Relaxed structures from a DFT study of an O vacancy in amorphous In-Ga-Zn oxide (In:Ga:Zn = 10:1:1)

They can include metastable forms and reference structures, such as a clean host or a free molecule. Learned potentials proposed many of the starting structures, and made any amorphous part.

A periodic cell (Ga6In60O104Zn6, charge +2), relaxed in r2SCAN:
176
Lattice="13.2396 0 0 0 13.2396 0 0 0 13.2396" pbc="T T T"
O 4.65 5.13 0.09
O 9.872 10.275 0.096
O 1.114 3.387 0.242
O 7.944 5.773 0.323
In 6.269 9.636 0.431
Zn 9.103 12.094 0.354
In 8.386 3.729 0.496
In 0.952 7.995 0.485
O 5.986 1.038 0.634
In 2.157 11.478 0.64
O 7.07 11.625 0.615
O 11.517 12.713 0.553
O 9.19 1.819 0.72
O 1.67 0.385 1.176
O 3.561 2.739 1.192
In 11.096 5.578 1.24
In 6.203 6.267 1.151
O 2.639 6.694 1.163
In 9.323 8.47 1.269
O 4 12.146 1.292
O 2.276 9.421 1.449
O 0.226 11.107 1.507
O 6.503 3.894 1.638
O 11.95 1.874 1.739
O 7.278 8.275 1.742
In 3.476 4.79 1.844
In 12.967 13.181 2.013
In 7.082 0.129 2.149
In 0.246 3.315 2.123
O 5.087 9.814 2.262
O 9.069 12.702 2.311
O 9.551 4.144 2.353
O 13.146 7.97 2.402
In 3.698 8.145 2.538
In 3.089 1.338 2.614
O 10.135 6.916 2.631
In 9.85 1.993 2.687
O 10.274 9.675 2.676
O 4.89 6.167 2.79
O 12.37 4.896 2.897
Ga 4.388 11.53 2.986
O 1.871 4.703 3.087
In 0.92 9.779 3.152
Ga 6.478 3.128 3.305
O 7.751 1.784 3.393
O 1.303 2.1 3.517
Zn 6.551 8.996 3.471
In 9.244 11.131 3.621
O 4.891 2.299 3.719
In 8.895 5.575 3.725
In 0.797 6.465 3.671
O 5.951 12.369 3.665
In 11.394 8.343 3.779
O 2.842 10.706 3.873
O 3.494 13.127 3.933
O 0.123 12.803 4.01
O 2.183 8.066 4.074
O 10.71 1.483 4.44
O 7.694 7.148 4.431
O 4.948 8.247 4.41
O 7.059 4.483 4.506
O 12.714 9.855 4.646
O 7.707 10.059 4.56
O 12.293 6.794 4.88
In 5.357 0.749 5.046
In 1.744 3.604 4.956
In 5.772 6.378 4.968
In 1.943 12.338 5.102
In 12.67 1.166 5.201
In 11.826 4.811 5.301
O 10.218 11.751 5.316
In 3.462 9.347 5.418
O 9.748 4.822 5.523
O 12.986 3.182 5.631
O 1.255 5.546 5.608
In 9.63 0.409 5.832
O 10.48 8.601 5.768
O 7.498 13.172 5.915
In 8.393 8.271 6.047
O 4.421 5.269 6.056
In 8.037 3.676 6.232
In 6.954 11.185 6.244
In 11.464 10.435 6.34
O 2.966 2.886 6.361
O 4.02 0.2 6.537
O 0.931 0.277 6.509
O 6.265 2.385 6.535
O 5.107 10.226 6.542
O 2.398 10.864 6.609
Zn 12.118 7.608 6.659
In 2.751 6.229 6.771
O 6.358 7.369 6.949
O 11.478 0.617 7.003
O 9.002 2.037 7.038
O 3.097 8.206 7.205
O 8.264 9.969 7.2
In 4.731 3.573 7.304
O 11.97 5.8 7.42
O 12.823 9.164 7.542
In 2.43 1.318 7.64
In 4.102 11.769 7.75
Zn 1.498 9.635 7.76
In 7.192 0.843 7.881
O 9.102 7.375 8
O 8.119 4.697 8.1
In 5.065 8.663 8.136
Ga 12.868 0.106 8.159
O 6.254 12.19 8.194
In 10.098 5.557 8.397
Zn 7.279 6.54 8.414
O 10.842 10.875 8.393
O 2.08 5.549 8.642
O 0.618 1.591 8.721
In 10.3 1.942 8.691
In 0.008 4.84 8.832
O 3.679 2.489 8.874
In 9.257 9.37 8.862
O 0.421 11.842 8.941
O 11.339 3.79 9.093
O 5.203 4.699 9.084
O 8.849 0.399 9.204
O 3.172 13.101 9.15
O 4.365 10.425 9.319
O 6.777 8.968 9.429
O 6.466 1.967 9.529
O 1.406 9.18 9.648
In 12.524 10.067 9.601
O 11.67 0.688 9.699
In 7.037 3.989 9.971
O 4.193 7.777 10.011
In 6.457 11.075 10.041
In 3.345 4.162 10.082
In 1.992 7.199 10.101
In 10.241 12.295 10.134
In 4.575 1.101 10.286
O 9.11 2.977 10.323
O 8.603 10.856 10.301
Ga 13.11 1.954 10.409
O 0.897 3.623 10.352
O 7.272 6.122 10.421
O 0.018 6.329 10.417
O 10.698 8.747 10.362
O 10.337 5.806 10.526
In 1.689 12.551 10.527
Ga 10.556 3.941 11.046
In 6.09 7.822 11.041
In 3.336 9.701 11.015
O 6.244 13.012 11.03
In 7.904 1.207 11.097
O 11.81 11.306 11.122
O 2.63 5.556 11.476
O 0.823 0.879 11.56
O 11.836 2.679 11.635
O 3.94 2.756 11.603
In 11.802 7.359 11.569
Zn 9.317 9.63 11.639
O 3.534 0.132 11.936
In 8.817 6.49 11.868
O 5.269 10.389 11.927
O 1.961 11.017 11.877
O 9.448 0.036 11.965
O 7.083 3.11 12.017
In 0.667 4.802 12.066
O 2.44 8.058 12.079
O 7.824 8.453 12.183
O 12.809 8.953 12.518
Ga 3.581 6.656 12.729
In 2.315 1.73 12.795
O 10.193 4.46 12.827
In 5.287 12.529 12.877
In 10.989 1.303 12.981
O 5.193 7.683 12.998
O 10.338 7.276 13.117
In 11.976 10.765 13.129
In 5.341 2.975 13.238
O 12.859 6.148 13.229

A periodic cell (Ga6In60O104Zn6, charge +2), relaxed in HSE06:
176
Lattice="13.2396 0 0 0 13.2396 0 0 0 13.2396" pbc="T T T"
In 5.344 2.972 0.011
O 4.647 5.135 0.096
O 9.879 10.266 0.093
O 1.111 3.386 0.232
O 7.915 5.746 0.282
Zn 9.039 12.052 0.334
In 6.239 9.633 0.429
In 8.388 3.725 0.504
In 0.954 8 0.498
O 11.587 12.728 0.534
In 2.147 11.459 0.629
O 7.03 11.607 0.588
O 5.965 1.026 0.654
O 9.199 1.826 0.758
In 6.201 6.269 1.131
O 1.701 0.39 1.166
O 3.568 2.762 1.198
In 11.104 5.583 1.236
O 2.648 6.704 1.154
In 9.327 8.466 1.269
O 3.999 12.077 1.252
O 2.268 9.414 1.459
O 0.242 11.115 1.512
O 6.509 3.882 1.643
O 7.283 8.282 1.718
O 11.963 1.871 1.76
In 3.483 4.811 1.845
In 13.005 13.194 2.007
In 0.25 3.321 2.111
In 7.083 0.136 2.151
O 5.079 9.788 2.265
O 9.023 12.631 2.286
O 9.533 4.153 2.366
O 13.159 7.964 2.417
In 3.095 1.364 2.61
O 10.133 6.904 2.63
In 3.69 8.14 2.55
In 9.865 2.041 2.709
O 10.247 9.644 2.696
O 12.39 4.907 2.84
O 4.904 6.183 2.772
Ga 4.378 11.526 2.965
O 1.896 4.734 3.101
In 0.923 9.778 3.154
Ga 6.498 3.124 3.315
O 7.765 1.777 3.383
O 1.337 2.141 3.486
Zn 6.548 8.986 3.466
In 9.233 11.11 3.626
O 5.934 12.379 3.642
O 4.916 2.287 3.731
In 8.906 5.573 3.744
In 0.8 6.466 3.682
In 11.401 8.328 3.771
O 2.848 10.709 3.88
O 3.485 13.129 3.895
O 0.16 12.837 4.002
O 2.184 8.073 4.073
O 10.7 1.43 4.43
O 4.946 8.234 4.419
O 7.073 4.47 4.528
O 7.701 7.128 4.46
O 12.698 9.853 4.62
O 7.693 10.057 4.568
In 1.742 3.611 4.95
O 12.29 6.774 4.881
In 5.343 0.726 5.031
In 5.777 6.386 4.994
In 1.966 12.358 5.106
In 12.659 1.151 5.204
O 10.2 11.731 5.315
In 11.831 4.816 5.353
In 3.473 9.354 5.414
O 9.761 4.784 5.507
O 12.977 3.176 5.562
O 1.266 5.546 5.616
In 9.636 0.39 5.845
O 10.479 8.59 5.759
O 7.506 13.154 5.935
O 4.435 5.284 6.091
In 8.398 8.268 6.054
In 8.05 3.665 6.249
In 11.46 10.423 6.316
In 6.963 11.172 6.265
O 2.956 2.905 6.366
O 4.006 0.193 6.512
O 0.949 0.297 6.502
O 5.109 10.235 6.546
O 6.276 2.386 6.561
O 2.408 10.869 6.602
Zn 12.103 7.607 6.661
In 2.75 6.218 6.79
O 11.495 0.583 6.973
O 9.017 2.023 7.047
O 6.357 7.379 6.962
O 3.103 8.198 7.183
O 8.266 9.951 7.205
In 4.732 3.564 7.301
O 11.955 5.799 7.447
O 12.823 9.177 7.517
In 2.422 1.338 7.643
Zn 1.506 9.619 7.743
In 4.102 11.779 7.745
In 7.19 0.837 7.886
O 9.114 7.379 8.01
O 8.136 4.696 8.103
In 5.055 8.676 8.134
Ga 12.866 0.12 8.159
O 6.251 12.19 8.198
In 10.092 5.566 8.447
Zn 7.287 6.54 8.413
O 10.848 10.867 8.373
O 0.61 1.603 8.724
In 10.275 1.957 8.722
O 2.064 5.567 8.658
O 3.664 2.509 8.878
In 13.226 4.873 8.879
In 9.288 9.38 8.852
O 0.42 11.868 8.956
O 11.319 3.798 9.109
O 5.216 4.674 9.085
O 3.185 13.125 9.138
O 8.84 0.405 9.22
O 4.345 10.435 9.306
O 6.746 8.986 9.425
O 6.463 1.962 9.532
O 1.389 9.179 9.637
In 12.527 10.091 9.571
O 11.651 0.686 9.669
In 7.041 3.983 9.98
O 4.187 7.788 10.006
In 6.453 11.074 10.039
In 3.378 4.181 10.089
In 1.984 7.215 10.108
In 10.232 12.301 10.142
In 4.574 1.121 10.286
O 9.092 2.983 10.336
O 8.609 10.848 10.283
Ga 13.096 1.957 10.414
O 0.833 3.645 10.375
O 7.264 6.12 10.415
O 0.015 6.363 10.431
O 10.71 8.735 10.354
In 1.711 12.569 10.512
O 10.325 5.793 10.56
In 6.092 7.831 11.026
In 3.344 9.702 11.006
O 6.241 13.007 11.028
In 7.891 1.199 11.097
Ga 10.544 3.928 11.077
O 11.778 11.281 11.108
O 0.856 0.894 11.532
O 2.638 5.564 11.467
O 11.784 2.619 11.63
O 3.948 2.775 11.606
In 11.807 7.383 11.592
Zn 9.327 9.624 11.629
O 3.555 0.165 11.926
In 8.804 6.504 11.865
O 5.27 10.368 11.908
O 2.002 11.044 11.858
O 9.427 0.033 11.978
O 7.079 3.087 12.026
In 0.693 4.825 12.081
O 2.44 8.065 12.076
O 7.829 8.441 12.152
O 12.799 8.963 12.565
Ga 3.584 6.668 12.726
In 2.32 1.737 12.791
O 10.211 4.437 12.862
In 5.28 12.536 12.869
In 10.967 1.289 13.014
O 5.203 7.675 12.974
O 10.328 7.267 13.12
In 11.971 10.783 13.123
O 12.867 6.164 13.216

A periodic cell (Ga6In60O104Zn6, charge +2), relaxed in r2SCAN:
176
Lattice="13.2396 0 0 0 13.2396 0 0 0 13.2396" pbc="T T T"
In 6.314 9.675 0.205
Zn 9.153 12.193 0.368
In 8.442 3.575 0.515
In 0.776 7.929 0.528
O 4.958 7.971 0.466
O 9.414 1.692 0.569
O 1.088 3.535 0.574
In 2.239 11.318 0.622
O 7.09 11.741 0.578
O 11.449 12.623 0.681
O 3.489 2.743 0.955
O 7.976 5.865 0.987
In 5.962 6.069 1.115
O 2.442 6.707 1.054
O 1.858 0.231 1.173
O 5.641 0.901 1.154
In 11.118 5.577 1.248
In 2.859 4.696 1.347
In 9.471 8.582 1.3
O 4.247 11.44 1.297
O 6.418 3.742 1.42
O 2.211 9.368 1.484
O 0.275 11.1 1.47
O 12.11 1.762 1.739
O 7.502 8.925 1.683
In 13.097 13.114 2.028
O 9.642 3.999 2.24
In 3.677 8.078 2.306
In 7.087 13.144 2.318
O 9.129 12.659 2.391
In 3.273 1.373 2.488
In 0.16 3.278 2.465
O 10.728 9.753 2.483
In 9.935 1.786 2.565
O 10.197 6.963 2.631
O 0.032 7.879 2.569
O 12.256 4.91 2.949
O 4.875 6.354 2.893
Ga 6.444 2.997 3.119
In 0.909 9.822 3.147
O 7.782 1.736 3.24
O 1.877 4.783 3.188
Ga 4.372 11.4 3.17
In 8.73 5.574 3.314
Zn 6.738 8.954 3.407
O 1.561 2.102 3.52
O 4.88 9.495 3.461
In 9.57 11.016 3.572
O 4.855 2.326 3.713
In 11.52 8.255 3.778
O 3.593 13.091 3.778
O 2.635 10.801 3.928
O 5.993 12.233 3.913
In 0.922 6.508 3.981
O 7.564 7.186 4.061
O 2.442 7.983 4.114
O 0.23 12.858 4.062
O 7.012 4.39 4.276
O 10.799 1.521 4.374
O 7.954 10.025 4.485
In 5.757 6.104 4.749
O 12.783 9.834 4.662
In 1.937 3.627 5
In 5.23 0.771 5.062
In 11.626 4.77 5.129
O 12.308 6.754 5.072
In 12.754 1.211 5.204
O 9.569 4.881 5.183
In 2.061 12.446 5.175
O 13.03 3.261 5.253
In 3.445 9.382 5.343
O 10.356 11.762 5.308
O 10.366 8.749 5.489
In 9.738 0.437 5.75
In 8.408 8.122 5.832
O 1.398 5.505 5.854
In 7.043 11.26 5.938
O 7.704 13.195 5.887
In 8.061 3.65 6.038
O 4.417 5.124 6.025
O 5.16 10.365 6.237
In 11.52 10.376 6.296
O 3.838 0.012 6.411
O 6.236 2.286 6.442
O 2.978 2.638 6.402
O 6.465 7.196 6.421
O 0.937 0.33 6.636
O 2.446 10.824 6.651
Zn 11.575 7.445 6.834
O 9.122 2.106 6.948
O 11.558 0.625 6.957
In 2.913 6.245 6.972
O 3.75 8.075 6.984
O 7.694 9.669 7.198
In 4.703 3.456 7.282
O 11.552 5.447 7.413
O 12.666 9.022 7.467
O 9.582 7.436 7.625
In 5.667 8.808 7.653
In 4.218 11.643 7.741
In 7.352 0.912 7.802
In 2.535 1.115 7.85
Zn 1.236 9.927 7.813
O 7.834 4.718 7.85
Zn 6.489 6.077 8.023
O 6.33 12.302 8.095
Ga 12.927 13.181 8.114
O 10.57 10.728 8.33
In 10.634 1.958 8.525
In 9.674 5.516 8.519
In 13.147 4.829 8.569
O 0.162 11.434 8.699
O 12.673 2.839 8.758
O 1.911 5.593 8.773
In 9.021 9.176 8.755
O 3.626 2.575 8.939
O 5.108 4.917 8.883
O 6.975 7.781 9.018
O 8.972 0.526 9.194
O 4.896 10.121 9.184
O 3.588 12.975 9.204
O 1.013 0.688 9.316
O 6.574 2.007 9.445
O 2.099 9.203 9.369
In 12.151 9.688 9.503
O 11.721 0.444 9.606
O 9.848 3.574 9.586
O 12.903 7.761 9.948
In 6.401 11.365 10.03
In 10.234 12.168 9.993
In 3.167 4.231 10.205
In 1.663 7.364 10.22
O 8.38 10.761 10.162
In 4.66 1.183 10.263
In 6.515 3.924 10.264
Ga 13.204 1.924 10.371
O 10.35 8.806 10.401
O 9.989 6.046 10.546
O 12.456 5.14 10.564
In 0.71 12.223 10.689
In 6.176 7.511 10.856
O 4.197 7.607 10.891
In 3.442 9.754 10.893
In 8.046 1.099 11.045
O 1.508 2.991 11.047
Ga 10.813 4.234 11.033
O 12.035 11.22 11.072
O 6.286 13.151 11.156
O 4.74 3.245 11.255
O 6.97 5.639 11.289
O 2.263 5.674 11.487
In 11.616 7.301 11.501
O 11.868 2.727 11.596
Zn 9.067 9.616 11.62
O 2.212 11.292 11.782
O 9.603 13.142 11.836
O 0.254 0.678 11.937
O 5.241 10.607 11.855
O 7.345 2.8 12.059
In 0.484 4.577 12.126
O 2.166 8.294 12.118
O 7.58 8.384 12.107
O 3.86 0.812 12.193
In 8.69 6.311 12.218
Ga 3.489 6.942 12.593
O 10.054 4.559 12.743
O 12.522 8.866 12.732
In 11.282 1.154 12.844
In 1.986 1.668 12.789
In 5.243 12.577 12.986
O 10.248 7.279 13.148
In 5.318 2.64 13.177
O 4.41 5.318 13.211
O 12.747 6.115 13.183
O 9.745 10.331 13.228
In 11.866 10.715 13.216

A periodic cell (Ga6In60O104Zn6, charge +2), relaxed in HSE06:
176
Lattice="13.2396 0 0 0 13.2396 0 0 0 13.2396" pbc="T T T"
O 4.41 5.331 0.001
In 6.33 9.643 0.183
Zn 9.117 12.156 0.363
In 8.424 3.584 0.506
In 0.785 7.932 0.538
O 4.957 7.977 0.493
O 9.413 1.714 0.593
O 1.105 3.552 0.558
In 2.218 11.333 0.614
O 7.058 11.689 0.592
O 11.471 12.627 0.661
O 7.947 5.839 0.92
O 3.488 2.736 0.972
O 5.723 0.892 1.087
In 5.958 6.08 1.141
O 2.452 6.714 1.066
O 1.827 0.259 1.17
In 11.104 5.569 1.226
In 2.854 4.697 1.345
In 9.476 8.572 1.3
O 4.191 11.514 1.307
O 6.411 3.735 1.429
O 2.212 9.382 1.482
O 0.276 11.112 1.48
O 12.105 1.762 1.734
O 7.503 8.877 1.663
In 13.084 13.12 2.026
O 9.594 4.004 2.237
In 3.689 8.107 2.308
In 7.085 13.144 2.32
In 0.157 3.281 2.417
O 9.099 12.618 2.373
In 3.212 1.388 2.504
O 10.692 9.726 2.512
In 9.92 1.829 2.58
O 10.209 6.942 2.614
O 0.056 7.876 2.578
O 12.205 4.848 2.918
O 4.917 6.406 2.923
Ga 6.455 2.991 3.123
In 0.918 9.828 3.141
O 7.783 1.726 3.242
O 1.861 4.798 3.178
Ga 4.351 11.426 3.168
In 8.758 5.569 3.344
Zn 6.754 8.959 3.394
O 4.888 9.534 3.446
O 1.529 2.145 3.519
In 9.568 11.018 3.579
O 4.857 2.311 3.686
In 11.534 8.238 3.766
O 3.55 13.112 3.781
O 2.629 10.812 3.942
O 5.963 12.282 3.913
In 0.975 6.542 3.99
O 7.604 7.173 4.077
O 2.466 8.017 4.103
O 0.238 12.895 4.056
O 7.024 4.376 4.295
O 10.793 1.482 4.363
O 7.954 10.036 4.488
O 12.785 9.819 4.641
In 5.788 6.099 4.764
In 1.901 3.64 5.006
O 12.339 6.736 5.043
In 5.179 0.785 5.053
In 11.65 4.771 5.098
In 12.746 1.219 5.21
O 9.606 4.83 5.165
In 2.045 12.442 5.188
O 13.023 3.263 5.316
In 3.454 9.401 5.346
O 10.391 11.746 5.296
O 10.382 8.709 5.487
In 9.763 0.413 5.767
O 1.458 5.534 5.827
In 8.412 8.129 5.846
In 7.043 11.254 5.945
O 7.762 13.149 5.931
In 8.089 3.635 6.041
O 4.47 5.137 6.072
O 5.165 10.377 6.243
In 11.524 10.346 6.273
O 3.819 0.018 6.408
O 6.224 2.256 6.444
O 2.963 2.665 6.405
O 6.468 7.22 6.408
O 0.933 0.329 6.636
O 2.453 10.826 6.659
Zn 11.593 7.44 6.824
O 11.565 0.635 6.958
O 9.122 2.087 6.952
In 2.945 6.237 6.991
O 3.758 8.072 6.959
O 7.699 9.672 7.198
In 4.707 3.439 7.283
O 11.575 5.48 7.428
O 12.663 9.037 7.471
O 9.572 7.454 7.641
In 5.658 8.815 7.646
In 4.225 11.661 7.739
In 7.352 0.902 7.805
In 2.525 1.124 7.845
O 7.88 4.752 7.794
Zn 1.255 9.935 7.847
Zn 6.501 6.066 8.004
O 6.321 12.309 8.107
Ga 12.925 13.183 8.12
O 10.57 10.742 8.333
In 10.63 1.957 8.534
In 9.692 5.539 8.525
In 13.138 4.811 8.583
In 9.034 9.205 8.743
O 0.168 11.435 8.719
O 12.671 2.834 8.771
O 1.898 5.59 8.762
O 3.622 2.573 8.939
O 5.124 4.887 8.883
O 6.93 7.781 8.995
O 8.96 0.543 9.215
O 4.892 10.137 9.178
O 3.585 12.996 9.181
O 1.004 0.691 9.31
O 2.139 9.16 9.369
O 6.556 1.996 9.451
In 12.135 9.701 9.495
O 11.705 0.432 9.592
O 9.891 3.604 9.557
O 12.908 7.799 9.995
In 6.394 11.356 10.026
In 10.223 12.181 9.999
In 3.155 4.21 10.201
In 1.653 7.358 10.233
O 8.369 10.761 10.158
In 4.648 1.171 10.267
In 6.477 3.899 10.288
Ga 13.199 1.923 10.382
O 10.348 8.814 10.389
O 12.478 5.123 10.572
O 10.021 6.05 10.553
In 0.7 12.229 10.691
In 6.182 7.484 10.832
O 4.22 7.627 10.938
In 3.443 9.745 10.9
Ga 10.829 4.232 11.032
In 8.015 1.081 11.052
O 1.501 2.997 11.057
O 12.027 11.22 11.07
O 7.014 5.633 11.207
O 6.27 13.13 11.151
O 4.718 3.233 11.278
O 2.283 5.67 11.468
In 11.611 7.33 11.52
O 11.835 2.69 11.587
Zn 9.062 9.604 11.612
O 2.186 11.272 11.78
O 9.57 13.137 11.848
O 0.275 0.679 11.921
O 5.229 10.595 11.863
O 7.34 2.791 12.056
In 0.511 4.606 12.123
O 2.158 8.274 12.123
O 7.568 8.373 12.079
O 3.853 0.798 12.192
In 8.695 6.298 12.196
Ga 3.499 6.953 12.613
O 10.056 4.552 12.742
In 1.991 1.662 12.776
O 12.509 8.867 12.785
In 11.244 1.162 12.865
In 5.244 12.56 12.986
O 10.229 7.279 13.139
In 5.314 2.628 13.194
O 12.742 6.116 13.181
O 9.752 10.314 13.225
In 11.863 10.726 13.199

A periodic cell (Ga6In60O104Zn6, charge +2), relaxed in r2SCAN:
176
Lattice="13.2396 0 0 0 13.2396 0 0 0 13.2396" pbc="T T T"
O 9.6 10.381 0.001
In 11.732 10.666 0.058
O 4.857 7.812 0.43
Zn 9.039 12.232 0.36
In 8.365 3.468 0.499
In 6.063 9.747 0.468
O 9.365 1.643 0.612
O 1.074 3.594 0.633
In 0.719 7.919 0.606
O 6.937 11.767 0.625
O 6.072 1.117 0.749
O 11.347 12.606 0.67
In 2.095 11.453 0.786
O 7.968 5.72 0.862
In 5.969 6.043 1.065
O 2.388 6.671 1.123
O 3.398 2.642 1.177
In 9.33 8.55 1.229
O 1.528 0.356 1.277
In 11.14 5.243 1.315
O 6.41 3.733 1.445
O 2.216 9.41 1.488
O 7.331 8.507 1.564
O 0.159 11.059 1.635
O 3.864 12.422 1.591
O 12.025 1.82 1.722
In 3.072 4.731 1.659
In 12.843 13.089 2.086
O 9.61 3.943 2.232
In 7.048 0.017 2.288
O 5.056 9.989 2.34
O 10.16 6.821 2.355
In 3.727 8.098 2.379
O 10.667 9.638 2.442
O 9.075 12.655 2.413
In 0.227 3.218 2.49
In 9.923 1.783 2.616
In 3.068 1.14 2.659
O 4.693 5.899 2.738
O 13.202 7.873 2.659
O 12.249 4.776 3.083
Ga 6.402 2.999 3.157
In 0.964 9.703 3.227
Ga 4.356 11.536 3.193
O 7.788 1.771 3.288
O 1.837 4.742 3.333
In 8.684 5.507 3.298
Zn 6.583 8.92 3.333
O 4.839 2.156 3.599
In 11.344 8.008 3.626
In 9.572 10.979 3.552
O 1.481 2.123 3.755
O 2.85 10.663 3.94
O 5.914 12.41 3.909
O 7.662 7.146 4.038
In 0.897 6.459 4.099
O 2.247 8.042 4.12
O 0.1 12.983 4.059
O 4.956 8.159 4.21
O 6.965 4.425 4.268
O 7.859 10.044 4.316
O 3.348 13.112 4.343
O 10.898 1.707 4.416
In 5.642 6.202 4.685
O 12.242 6.729 5.064
O 0.199 10.363 5.051
O 10.663 11.818 5.053
In 2.093 3.646 5.162
In 11.643 4.671 5.241
O 9.594 4.898 5.178
In 1.632 12.033 5.182
In 4.952 0.925 5.265
In 12.89 1.344 5.256
O 10.424 8.878 5.293
In 3.494 9.222 5.412
In 9.928 0.419 5.713
O 13.169 3.337 5.689
In 8.414 8.165 5.735
In 6.899 11.362 5.678
In 8.078 3.71 6.038
O 4.295 5.001 5.97
O 1.459 5.52 5.998
O 5.155 10.334 6.224
In 11.632 10.416 6.223
O 8.148 12.867 6.229
O 3.309 2.25 6.261
O 6.327 2.435 6.363
O 6.512 7.135 6.438
O 0.982 0.244 6.696
Zn 11.604 7.461 6.835
O 2.541 10.842 6.751
O 9.165 2.131 6.88
O 5.604 12.995 6.885
O 11.638 0.664 6.97
In 3.018 6.224 7.116
O 7.703 9.732 7.051
O 3.763 8.086 7.186
In 4.792 3.452 7.356
O 11.597 5.472 7.424
O 9.62 7.482 7.495
O 12.694 9.001 7.451
In 5.772 8.831 7.623
In 7.363 0.964 7.652
In 4.254 11.587 7.766
In 2.369 1.215 7.938
Zn 1.259 9.942 7.871
O 7.847 4.697 7.953
Zn 6.563 6.123 8.059
O 10.605 10.781 8.203
Ga 12.901 13.145 8.167
In 10.621 1.936 8.505
In 13.186 4.779 8.548
In 9.708 5.561 8.464
In 9.012 9.287 8.624
O 12.747 2.792 8.778
O 0.148 11.412 8.763
O 3.462 2.714 8.904
O 5.111 4.974 8.857
O 1.92 5.609 8.854
O 3.622 13.124 8.965
O 7.016 7.831 9.05
O 8.873 0.579 9.167
O 5.141 10.279 9.186
O 6.409 2.004 9.281
O 0.964 0.652 9.419
O 9.959 3.617 9.485
O 2.117 9.269 9.462
In 12.095 9.708 9.452
O 11.65 0.386 9.604
O 12.894 7.839 10.043
In 10.133 12.176 9.972
O 8.428 10.842 10.075
In 4.607 1.216 10.243
In 6.56 3.952 10.173
In 1.649 7.378 10.234
O 10.303 8.814 10.233
In 3.14 4.262 10.293
Ga 13.212 1.968 10.438
O 10.035 5.998 10.503
O 12.528 5.135 10.559
In 6.432 10.988 10.664
In 0.491 12.23 10.81
In 6.076 7.626 10.857
O 4.081 7.652 10.944
In 7.936 1.068 11.01
Ga 10.877 4.229 10.976
O 1.487 3.018 11.133
O 11.896 11.165 11.122
O 6.192 13.064 11.07
O 4.784 3.241 11.195
O 6.867 5.752 11.243
In 3.203 9.78 11.16
O 2.242 5.698 11.543
In 11.514 7.356 11.505
O 11.82 2.716 11.582
Zn 9.067 9.496 11.604
O 7.538 2.95 11.814
O 7.05 9.2 11.811
O 9.513 13.168 11.828
O 0.146 0.722 11.998
O 1.949 11.32 11.958
In 8.684 6.043 12.131
O 3.721 0.895 12.155
In 0.484 4.648 12.207
O 2.031 8.249 12.19
O 4.8 10.761 12.18
O 9.708 7.711 12.639
O 10.093 4.518 12.737
Ga 3.414 6.88 12.664
In 11.204 1.155 12.829
In 1.883 1.73 12.906
O 12.338 8.781 12.924
In 5.126 12.763 13.04
In 5.122 2.839 13.222
O 4.379 5.138 13.216
O 12.556 6.108 13.225
